Relaxed structures: amorphous Ti62Si24Ta14 oxide

A learned potential made each cell by melting and quenching, and DFT then relaxed it at 0 K.

A cell of the glass, with its volume free (O66Si8Ta4Ti20), relaxed in r2SCAN+rVV10:
98
Lattice="10.657 0 0 0 10.657 0 0 0 10.657" pbc="T T T"
O 9.524 3.64 0.015
O 0.943 7.824 0.046
Si 5.035 8.334 0.051
Ta 6.149 2.597 0.19
O 3.548 0.576 0.397
Si 0.666 6.243 0.352
O 0.05 1.012 0.458
O 4.887 6.804 0.467
O 7.155 5.335 0.633
Ti 8.101 8.915 0.608
Ti 1.934 1.332 0.703
O 4.872 3.835 0.718
Ti 0.306 9.595 0.654
O 9.815 6.036 0.916
O 7.743 10.555 0.866
O 7.649 2.739 1.345
Ti 8.603 4.682 1.277
O 5.093 9.339 1.308
O 1.716 5.791 1.53
Si 4.49 0.155 1.652
O 5.62 1.322 1.663
O 1.486 10.258 1.89
O 2.408 2.51 2.014
O 7.264 8.03 2.012
O 9.783 8.719 1.962
Ti 7.506 1.05 2.489
O 9.251 0.619 2.846
O 3.688 0.127 3.038
O 10.61 3.246 3.221
Ti 2.14 6.323 3.169
O 3.865 5.776 3.259
O 2.403 8.105 3.322
O 6.676 10.363 3.272
O 8.568 4.786 3.39
Si 10.002 8.211 3.537
Ti 1.723 2.805 3.604
O 0.021 6.696 3.597
O 5.93 4.124 3.65
Ta 6.62 8.458 3.767
Ta 2.093 9.934 3.791
O 7.852 2.356 4.029
O 1.042 1.113 4.053
Ti 9.805 1.644 4.173
Si 5.13 5.441 4.2
O 6.23 6.624 4.242
Si 7.425 3.926 4.258
O 4.762 8.692 4.337
O 0.329 9.261 4.267
O 1.654 4.761 4.419
O 8.612 8.387 4.442
Ti 10.287 4.888 4.47
O 2.902 2.589 5.104
O 6.697 9.449 5.533
O 2.925 10.219 5.529
O 10.077 3.147 5.577
O 9.298 0.65 5.737
O 7.414 4.569 5.747
O 4.465 5.096 5.677
Ti 4.816 9.534 5.936
O 10.162 5.677 6.034
Ti 2.938 4.205 6.064
O 5.026 0.745 6.379
Ta 8.487 9.537 6.413
Ti 2.97 1.201 6.706
O 1.184 1.16 6.927
Ti 10.222 1.936 7.03
O 1.836 5.105 7.237
O 10.16 9.273 7.195
O 6.987 2.616 7.257
O 7.808 7.968 7.414
O 5.178 8.437 7.389
O 3.237 2.982 7.515
Ti 7.125 4.462 7.595
O 7.567 10.548 7.682
Ti 6.247 1.125 7.763
Ti 10.492 5.277 7.813
O 1.935 8.431 8.021
O 3.362 0.108 8.14
O 8.758 4.683 8.112
O 0.323 3.356 8.162
Si 6.421 7.725 8.191
O 6.184 6.125 8.436
O 10.166 6.904 8.505
O 9.422 1.472 8.599
Ti 0.207 8.514 8.68
Ti 2.287 4.103 8.904
Si 2.718 9.522 8.933
O 3.75 4.948 9.337
O 6.415 3.824 9.367
O 5.831 1.242 9.535
O 0.997 5.286 9.721
Ti 10.39 2.388 9.835
O 6.47 8.411 9.786
O 3.819 8.752 9.787
O 1.434 10.097 9.788
O 1.765 2.594 10.023
O 9.533 9.192 10.046
Ti 5.356 5.264 10.259

A cell of the glass, with its volume free (O66Si8Ta4Ti20), relaxed in r2SCAN+rVV10:
98
Lattice="10.8101 0 0 0 10.8101 0 0 0 10.8101" pbc="T T T"
O 9.298 8.731 0.089
O 0.382 10.641 0.125
O 3.443 0.943 0.435
O 1.654 5.624 0.375
Ti 5.616 7.469 0.379
O 6.47 9.307 0.385
Ti 5.06 10.567 0.7
Ti 9.35 3.782 0.752
Ti 8.299 10.102 0.949
O 1.232 2.19 0.993
O 6.058 1.095 1.19
O 4.006 6.562 1.235
Ti 0.271 8.905 1.223
Si 2.716 1.894 1.53
O 8.749 1.073 1.634
Si 0.818 5.7 1.762
O 10.61 4.456 1.859
O 0.164 7.179 1.865
O 3.317 3.332 1.959
O 8.052 3.712 2.02
O 4.249 9.526 1.992
Ti 7.204 2.149 2.198
O 5.985 7.503 2.338
O 9.845 9.803 2.295
O 1.567 9.404 2.452
O 7.5 9.779 2.649
O 2.689 0.963 2.86
O 1.877 5.427 2.986
Ti 4.322 6.799 3.094
O 5.904 2.949 3.289
Si 2.926 4.215 3.277
Ti 3.043 9.769 3.293
Ti 9.421 0.43 3.43
O 0.161 1.335 3.711
O 4.211 5.105 3.723
Ti 6.729 8.576 3.738
O 7.843 1.513 3.902
O 3.126 7.949 4.167
O 2.371 3.159 4.4
Ti 1.786 1.45 4.519
O 5.546 9.863 4.494
O 5.569 7.096 4.631
O 8.152 7.818 4.609
O 3.07 0.038 4.945
Ta 6.791 2.929 4.923
O 9.51 10.458 5.12
O 6.12 4.611 5.549
O 8.563 3.304 5.59
Si 5.743 6.148 5.927
O 0.937 8.858 5.902
O 5.668 1.871 5.962
O 9.594 5.647 6.135
Ta 4.777 10.564 6.086
Ti 8.582 7.163 6.235
Ta 2.447 7.815 6.173
O 1.056 0.811 6.277
O 2.039 5.924 6.346
Si 9.486 4.116 6.639
O 3.889 9.004 6.62
Ti 10.393 10.064 6.582
O 0.179 3.469 6.761
O 4.373 6.318 6.78
O 6.945 6.729 6.822
O 3.681 3.776 6.987
O 9.119 8.755 7.018
O 6.309 10.243 7.099
Si 3.207 5.274 7.317
O 3.941 1.034 7.456
Ti 0.472 1.893 7.577
O 9.774 0.979 7.764
Ta 5.197 2.893 7.871
O 8.831 3.83 8.125
O 2.101 7.79 8.108
O 6.768 1.631 8.325
O 6.226 4.343 8.341
O 8.866 6.608 8.56
O 0.008 9.3 8.564
O 3.045 5.463 8.916
O 7.398 8.782 8.922
Ti 6.676 10.443 8.885
Ti 9.101 8.311 9.012
O 2.473 10.183 9.013
Si 1.496 8.941 9.088
Ti 3.379 0.916 9.198
O 1.459 1.713 9.23
Ti 8.355 2.097 9.17
O 4.288 2.605 9.435
Ti 7.771 5.18 9.378
O 4.993 10.685 9.607
O 8.108 0.321 9.987
O 4.311 7.878 10.032
O 10.024 2.316 10.302
O 7.673 3.268 10.31
Ti 2.86 6.657 10.3
O 6.63 6.238 10.368
O 1.514 8.178 10.535
Si 0.525 1.375 10.601
O 9.147 5.254 10.621

A cell of the glass, with its volume free (O69Si7Ta6Ti20), relaxed in r2SCAN+rVV10:
102
Lattice="10.9191 0 0 0 10.9191 0 0 0 10.9191" pbc="T T T"
Si 1.46 6.384 0.176
O 9.989 3.087 0.268
O 4.671 9.929 0.334
O 2.916 6.962 0.599
O 1.69 2.785 0.674
O 1.844 9.548 0.66
O 7.5 9.511 0.696
O 5.637 1.47 0.751
O 7.62 3.658 0.943
O 8.235 6.751 1.019
Ti 4.249 8.088 1.006
Ti 6.961 5.46 1.231
Ta 0.15 2.001 1.337
O 10.165 8.931 1.293
Si 4.749 0.257 1.411
O 0.615 6.048 1.547
Ti 7.413 1.997 1.65
O 3.246 0.607 1.861
O 5.438 6.967 1.892
Ta 8.482 8.4 1.903
O 9.103 1.415 2.235
Ti 2.045 10.136 2.371
O 0.533 0.368 2.482
O 3.683 8.953 2.498
O 5.625 10.661 2.697
O 6.801 5.203 3.012
O 0.237 2.855 3.213
Ta 0.557 6.871 3.23
O 1.125 8.612 3.246
O 6.666 2.24 3.326
O 7.2 8.16 3.326
O 9.583 7.301 3.456
O 9.037 9.743 3.574
Ti 9.856 0.408 3.739
O 2.319 6.218 3.696
Ta 5.909 6.716 3.829
Ti 4.664 9.946 4.094
O 2.856 10.563 4.311
O 0.017 5.405 4.57
O 4.641 5.516 4.605
O 4.956 8.273 4.622
Ta 0.533 3.681 4.833
O 8.708 1.343 4.915
Si 3.065 5.492 4.913
Ti 8.594 8.281 4.896
O 0.296 0.165 4.978
O 2.429 3.949 5.074
Ta 6.48 2.176 5.208
O 5.568 0.308 5.306
O 7.32 6.58 5.264
Si 1.802 10.916 5.516
O 4.809 2.884 5.569
O 7.37 9.367 5.706
O 7.286 3.87 5.775
O 2.222 1.416 6.173
O 10.454 2.938 6.202
O 9.787 8.509 6.207
O 2.723 6.182 6.306
Si 7.467 5.369 6.404
O 1.973 9.691 6.551
Ti 9.181 1.641 6.736
Ti 3.425 2.627 6.818
O 9.006 5.503 6.844
O 7.27 1.348 6.909
Ti 6.501 10.376 6.855
O 10.018 0.186 7.33
O 5.169 9.339 7.474
O 6.493 5.775 7.62
O 2.552 3.846 7.886
O 0.387 5.692 7.91
O 4.492 1.818 8.001
Ti 2.221 5.901 8.013
Ti 9.527 9.138 7.972
Si 2.041 9.276 8.098
Si 9.75 5.89 8.231
O 7.792 9.743 8.226
O 2.302 7.732 8.349
O 9.4 7.448 8.608
O 9.444 2.166 8.673
O 3.932 5.709 8.819
O 0.596 9.73 8.751
O 1.339 1.861 9.008
O 3.094 10.168 8.955
Ti 10.824 0.869 9.085
Ti 5.517 6.228 9.135
Ti 4.778 9.632 9.247
O 6.007 0.155 9.32
O 6.801 3.092 9.285
O 9.098 4.906 9.372
Ti 5.421 2.054 9.609
O 9.51 10.021 9.813
Ti 2.28 3.305 9.876
O 5.158 7.932 9.933
Ti 8.585 3.274 9.97
O 1.686 5.112 10.118
Ti 7.763 10.542 10.129
O 3.984 3.039 10.229
O 0.568 7.519 10.376
O 5.974 5.377 10.647
O 8.038 1.257 10.783
Ti 0.268 9.275 10.761
O 0.141 0.58 10.905

A cell of the glass, with its volume free (O66Si8Ta4Ti20), relaxed in r2SCAN+rVV10:
98
Lattice="10.484 0 0 0 10.484 0 0 0 10.484" pbc="T T T"
Si 4.37 0.727 0.371
O 0.791 6.019 0.367
O 4.587 9.551 0.443
O 4.972 7.11 0.482
Ti 7.805 9.608 0.451
Si 1.522 0.596 0.635
O 9.402 8.866 0.605
O 7.548 3.163 0.766
O 4.483 3.566 0.796
Si 0.911 4.428 0.755
Ti 7.974 5.07 0.844
O 2.595 7.897 0.828
O 0.357 1.667 0.903
O 9.806 4.019 1.043
O 2.987 1.124 1.097
O 5.681 1.301 1.087
Ti 9.139 2.193 1.092
Ti 9.961 7.206 1.127
Si 4.085 8.209 1.326
O 1.248 9.884 1.647
O 6.24 5.02 1.683
Ti 5.948 3.013 1.766
O 1.78 4.216 2.091
O 8.636 6.384 2.095
O 7.294 9.85 2.14
O 0.529 7.595 2.606
O 8.666 1.716 2.765
O 4.278 8.234 2.892
Si 0.654 9.173 2.947
O 9.635 9.661 3.215
O 6.55 7.274 3.385
O 5.653 2.696 3.52
O 8.326 4.267 3.478
O 3.946 5.534 3.512
Ti 2.605 4.344 3.715
Ti 8.133 10.418 3.735
Ti 7.808 6.026 3.914
O 1.446 9.683 4.244
Ti 9.275 2.934 4.315
O 0.561 3.094 4.401
Ta 4.93 7.027 4.363
O 3.831 0.217 4.547
O 3.149 2.839 4.697
O 6.541 0.556 4.811
Ta 4.867 1.789 4.974
O 9.001 6.778 4.999
O 9.223 1.101 5.058
O 1.794 5.161 5.149
O 6.333 5.637 5.12
O 3.179 8.006 5.11
Si 2.774 9.613 5.145
O 8.233 9.326 5.374
O 5.587 8.478 5.655
O 8.888 3.59 6.007
O 4.2 6.071 6.142
Ti 1.436 3.021 6.164
Ti 2.276 6.604 6.16
O 5.349 3.315 6.251
O 0.817 7.625 6.267
Ti 9.432 7.864 6.406
Ta 6.602 9.752 6.43
Si 9.697 0.66 6.552
O 5.163 0.924 6.738
O 2.481 10.002 6.684
O 0.482 1.628 6.827
Ti 5.642 5.087 6.795
O 10.237 9.704 7.084
O 2.905 2.894 7.387
O 0.713 4.178 7.37
O 8.302 0.869 7.466
Ti 9.243 4.453 7.49
O 7.384 5.136 7.518
O 7.81 8.247 7.451
O 9.414 6.388 7.663
O 2.224 6.055 7.948
Ti 4.84 2.276 8.031
Ti 1.489 9.502 8.167
O 5.848 9.674 8.236
O 5.629 6.813 8.273
Ti 2.487 4.321 8.589
O 4.605 4.25 8.595
O 6.513 2.295 8.724
Ti 7.71 6.751 8.673
Si 8.032 1.825 8.794
O 9.017 3.113 8.8
O 3.238 8.406 8.758
O 0.72 8.104 9.084
Ti 5.156 8.33 9.129
O 4.181 1.204 9.324
O 1.504 0.197 9.536
Ti 2.141 7.16 9.701
O 6.815 5.29 9.83
O 1.478 3.632 9.936
O 7.018 8.261 10.001
O 3.146 5.525 10.086
O 8.873 6.299 10.142
O 8.359 0.918 10.16
Ta 5.008 5.189 10.454

A cell of the glass, with its volume free (O66Si8Ta4Ti20), relaxed in r2SCAN+rVV10:
98
Lattice="10.6997 0 0 0 10.6997 0 0 0 10.6997" pbc="T T T"
O 6.502 9.787 0.028
Ti 2.355 10.669 0.043
O 6.543 6.531 0.152
O 4.09 0.375 0.292
Ti 7.573 5.139 0.682
Ta 8.233 9.74 0.718
O 6.516 1.564 1.022
Ti 9.724 7.146 0.978
O 8.991 2.498 1.122
O 4.259 3.561 1.403
Si 3.252 4.846 1.508
Ta 5.446 10.503 1.547
O 9.67 10.671 1.73
O 8.38 8.017 1.781
O 1.897 10.201 1.781
O 9.203 5.587 1.924
O 0.344 7.959 1.874
O 3.99 6.223 1.988
O 6.608 4.5 2.11
O 4.671 8.852 2.111
Ti 5.697 2.854 2.168
O 7.147 9.953 2.458
O 2.149 4.478 2.608
Ti 9.551 1.954 2.692
Ta 0.364 9.737 2.703
O 4.977 1.176 2.926
Si 4.583 7.431 2.916
O 10.426 3.469 3.38
O 6.084 6.925 3.403
Ti 9.604 5.11 3.688
O 0.081 0.724 3.798
O 8.029 1.893 3.757
Ti 7.852 8.365 3.881
O 5.375 3.448 4.02
O 7.987 4.477 4.101
Ti 6.335 5.074 4.059
O 9.291 9.497 4.06
O 3.668 7.735 4.225
Ti 1.768 4.269 4.375
O 0.559 5.818 4.378
O 8.954 6.973 4.373
O 1.08 9.131 4.406
O 2.811 2.548 4.701
Ti 4.484 1.586 4.789
O 3.855 10.604 4.756
Ti 2.848 9.154 5.079
Si 7.714 1.771 5.351
O 2.969 5.163 5.426
O 6.909 8.664 5.393
O 6.194 1.322 5.614
Ta 10.358 10.381 5.566
O 0.757 3.428 5.844
O 6.431 5.407 5.873
Ti 10.366 6.725 5.903
O 1.339 0.493 5.992
O 8.901 0.82 5.967
O 9.598 5.091 6.105
O 8.011 3.116 6.303
Ti 1.995 2.066 6.443
O 10.064 8.663 6.36
O 3.785 1.632 6.836
O 1.242 6.584 6.778
O 2.533 9.044 6.779
Si 7.007 4.328 6.915
Si 2.699 5.868 6.878
Ti 10.063 3.519 7.194
Ti 6.453 8.644 7.199
O 3.762 6.947 7.414
O 5.703 3.558 7.456
O 5.004 9.563 7.694
O 0.723 2.227 7.881
O 9.492 7.043 7.911
O 2.652 4.658 7.989
O 7.876 9.499 7.951
O 10.455 10.455 7.955
O 7.915 4.925 8.101
Ti 5.013 2.104 8.198
O 6.42 7.191 8.283
Ti 3.54 8.606 8.326
Ti 9.48 8.916 8.297
O 10.516 4.693 8.462
Si 9.227 5.661 8.683
O 9.109 2.485 8.767
O 6.465 1.416 9.008
Ti 10.413 1.196 9.126
O 3.863 2.853 9.379
Si 3.484 4.444 9.373
O 4.861 5.276 9.378
O 2.27 9.434 9.47
Si 5.521 6.736 9.587
O 4.381 7.843 9.834
O 8.833 0.4 10.112
Ti 7.736 2.063 10.158
O 7.181 3.82 10.303
O 9.113 5.897 10.265
O 9.406 8.549 10.255
O 1.031 1.17 10.377
O 2.641 4.936 10.692

A cell of the glass, with its volume free (O66Si8Ta4Ti20), relaxed in r2SCAN+rVV10:
98
Lattice="10.7068 0 0 0 10.7068 0 0 0 10.7068" pbc="T T T"
Ti 1.263 2.186 0.133
O 1.423 4.197 0.189
Ti 1.547 10.07 0.186
Si 9.5 8.17 0.396
O 10.692 9.247 0.546
O 9.063 3.906 0.592
O 3.079 6.056 0.844
O 10.337 6.733 0.791
O 5.568 9.887 0.843
O 8.537 0.787 0.887
O 4.673 4.225 1.095
O 8.236 8.613 1.277
O 1.794 0.699 1.413
Ti 5.631 2.528 1.593
O 10.621 2.199 1.696
Ti 8.68 2.442 1.736
Ti 7.537 10.249 1.767
O 7.126 3.75 1.919
O 4.978 7.598 1.906
Ti 4.379 5.905 2.098
O 4.273 1.495 2.163
Si 0.49 6.843 2.211
Si 4.955 9.167 2.225
O 1.814 7.763 2.269
O 6.86 1.307 2.611
O 0.806 5.32 2.577
O 2.27 2.863 2.784
O 3.511 9.606 2.801
Ti 0.983 1.389 3.127
O 6.107 9.635 3.234
O 10.165 7.555 3.256
Si 2.255 8.814 3.448
O 8.427 10.147 3.393
O 5.845 5.652 3.512
O 0.985 9.852 3.516
O 8.584 2.857 3.649
Ti 7.199 4.386 3.63
O 3.335 5.554 3.594
O 5.29 3.243 3.673
O 8.695 5.405 3.806
Ti 3.876 2.036 3.893
Ta 1.702 4.348 3.997
O 10.223 0.813 4.114
O 0.353 3.022 4.264
Ti 6.628 0.421 4.44
Ta 9.896 9.489 4.399
O 2.228 1.158 4.78
O 4.997 0.927 4.861
Ti 4.694 4.783 4.881
O 8.319 7.966 4.869
O 2.543 8.179 4.883
O 3.196 3.567 5.048
Ta 9.753 6.415 4.984
Ti 9.5 2.278 5.116
O 0.663 5.42 5.257
O 6.635 4.301 5.608
O 0.052 7.998 5.586
O 7.858 1.265 5.689
O 6.721 9.797 5.832
Si 7.223 8.257 6.05
O 9.582 10.156 6.061
O 5.984 7.31 6.311
Si 1.769 1.034 6.374
O 4.203 5.464 6.408
O 9.243 3.475 6.535
O 0.322 1.773 6.615
O 8.806 6.072 6.635
Ti 1.784 8.359 6.626
O 1.745 10.162 6.76
Ti 7.586 4.548 7.157
Ti 8.058 10.558 7.191
O 2.811 1.822 7.336
O 8.116 8.578 7.41
O 3.239 7.705 7.465
Ta 4.829 6.648 7.821
Ti 9.782 2.35 8.044
O 0.544 7.76 8.031
O 6.513 5.506 8.148
Ti 9.588 7.225 8.129
O 9.304 0.706 8.301
O 5.145 2.579 8.318
O 6.801 0.513 8.427
O 7.772 2.985 8.45
Si 3.74 1.814 8.645
O 9.784 5.507 8.949
Si 6.535 2.022 8.995
O 5.35 8.115 9.025
O 4.112 0.297 9.069
O 3.963 5.432 9.09
O 10.643 2.907 9.548
O 8.955 7.951 9.638
O 1.193 0.685 9.735
O 3.037 2.593 9.934
Ti 4.641 9.499 9.909
Ti 10.349 4.711 10.441
Ti 3.311 4.604 10.521
O 6.261 2.08 10.609
O 3.036 9.047 10.559
